Relaxed structures from a DFT study of NH2 adsorbed on Al/Ni-terminated NiAl(110)

They can include metastable forms and reference structures, such as a clean host or a free molecule. Learned potentials proposed many of the starting structures, and made any amorphous part.

A slab (Al32H2NNi32), relaxed in rev-vdW-DF2 with the first 32 atoms held:
67
Lattice="9.9787 0 0 -3.3262 9.408 0 0 0 22.5" pbc="T T F"
Ni 0 0 6
Al 2.495 0 6
Ni 4.989 0 6
Al 7.484 0 6
Al -0.832 2.352 6
Ni 1.663 2.352 6
Al 4.158 2.352 6
Ni 6.652 2.352 6
Ni -1.663 4.704 6
Al 0.832 4.704 6
Ni 3.326 4.704 6
Al 5.821 4.704 6
Al -2.495 7.056 6
Ni 0 7.056 6
Al 2.495 7.056 6
Ni 4.989 7.056 6
Al 0.832 1.176 8.037
Ni 3.326 1.176 8.037
Al 5.821 1.176 8.037
Ni 8.316 1.176 8.037
Ni 0 3.528 8.037
Al 2.495 3.528 8.037
Ni 4.989 3.528 8.037
Al 7.484 3.528 8.037
Al -0.832 5.88 8.037
Ni 1.663 5.88 8.037
Al 4.158 5.88 8.037
Ni 6.653 5.88 8.037
Ni -1.663 8.232 8.037
Al 0.832 8.232 8.037
Ni 3.326 8.232 8.037
Al 5.821 8.232 8.037
Ni 0.008 0.002 10.015
Al 2.514 0.029 10.012
Ni 6.633 2.324 10.003
Al 9.139 2.343 10.037
Ni 1.655 2.359 10.031
Al 4.152 2.351 10.046
Ni 3.33 4.7 10.025
Al 2.503 7.054 10.048
Ni 1.67 9.399 10.024
Al 4.162 9.389 10.048
Ni -1.635 4.723 10.084
Al 0.843 4.71 10.056
Al 5.837 4.703 10.09
Ni 5.019 7.029 10.073
Al 7.487 7.04 10.098
Ni -0.017 7.058 10.076
Ni -0.017 3.515 11.945
Ni -1.61 8.375 11.904
Ni 3.327 1.19 11.977
Ni 8.304 1.155 11.97
Ni 4.961 3.477 11.98
Ni 1.694 5.893 11.98
Ni 3.328 8.22 11.982
Al 7.456 3.454 12.054
Ni 6.612 5.897 12.109
Al 5.822 8.264 12.122
Al 0.817 1.204 12.168
Al 5.814 1.154 12.167
Al 2.479 3.533 12.168
Al 4.155 5.857 12.164
Al 0.846 8.244 12.167
Al -0.754 5.87 12.262
N -2.048 5.943 13.674
H -2.127 6.809 14.215
H 7.869 5.162 14.335

A slab (Al32H2NNi32), relaxed in rev-vdW-DF2 with the first 32 atoms held:
67
Lattice="9.9787 0 0 -3.3262 9.408 0 0 0 22.5" pbc="T T F"
Ni 0 0 6
Al 2.495 0 6
Ni 4.989 0 6
Al 7.484 0 6
Al -0.832 2.352 6
Ni 1.663 2.352 6
Al 4.158 2.352 6
Ni 6.652 2.352 6
Ni -1.663 4.704 6
Al 0.832 4.704 6
Ni 3.326 4.704 6
Al 5.821 4.704 6
Al -2.495 7.056 6
Ni 0 7.056 6
Al 2.495 7.056 6
Ni 4.989 7.056 6
Al 0.832 1.176 8.037
Ni 3.326 1.176 8.037
Al 5.821 1.176 8.037
Ni 8.316 1.176 8.037
Ni 0 3.528 8.037
Al 2.495 3.528 8.037
Ni 4.989 3.528 8.037
Al 7.484 3.528 8.037
Al -0.832 5.88 8.037
Ni 1.663 5.88 8.037
Al 4.158 5.88 8.037
Ni 6.653 5.88 8.037
Ni -1.663 8.232 8.037
Al 0.832 8.232 8.037
Ni 3.326 8.232 8.037
Al 5.821 8.232 8.037
Ni 0 0 10.018
Al 7.486 0.001 10.038
Ni 6.643 2.338 10.048
Ni 1.631 2.374 10.006
Al 4.158 2.354 10.038
Ni -1.663 4.704 10.04
Ni 3.326 4.704 10.018
Ni 5.021 7.034 10.006
Ni 0.01 7.07 10.048
Al 2.494 7.054 10.038
Al -0.833 9.407 10.038
Ni 4.989 0 10.131
Al 9.135 2.353 10.058
Al 0.826 4.715 10.058
Al 5.826 4.693 10.058
Al -2.482 7.054 10.058
Ni 3.224 1.248 11.889
Ni 3.428 8.16 11.889
Ni 8.29 1.159 11.975
Ni -0.018 3.541 11.977
Ni 4.983 3.498 11.974
Ni 1.67 5.91 11.975
Ni 6.67 5.867 11.977
Ni -1.637 8.248 11.975
Al 0.797 1.185 12.152
Al 7.472 3.511 12.173
Al 2.475 3.558 12.152
Al -0.819 5.897 12.173
Al 4.177 5.851 12.152
Al 5.855 8.223 12.152
Al 5.792 1.134 12.323
Al 0.861 8.273 12.323
N 4.989 0 13.784
H 4.311 0.479 14.391
H 2.34 8.929 14.392
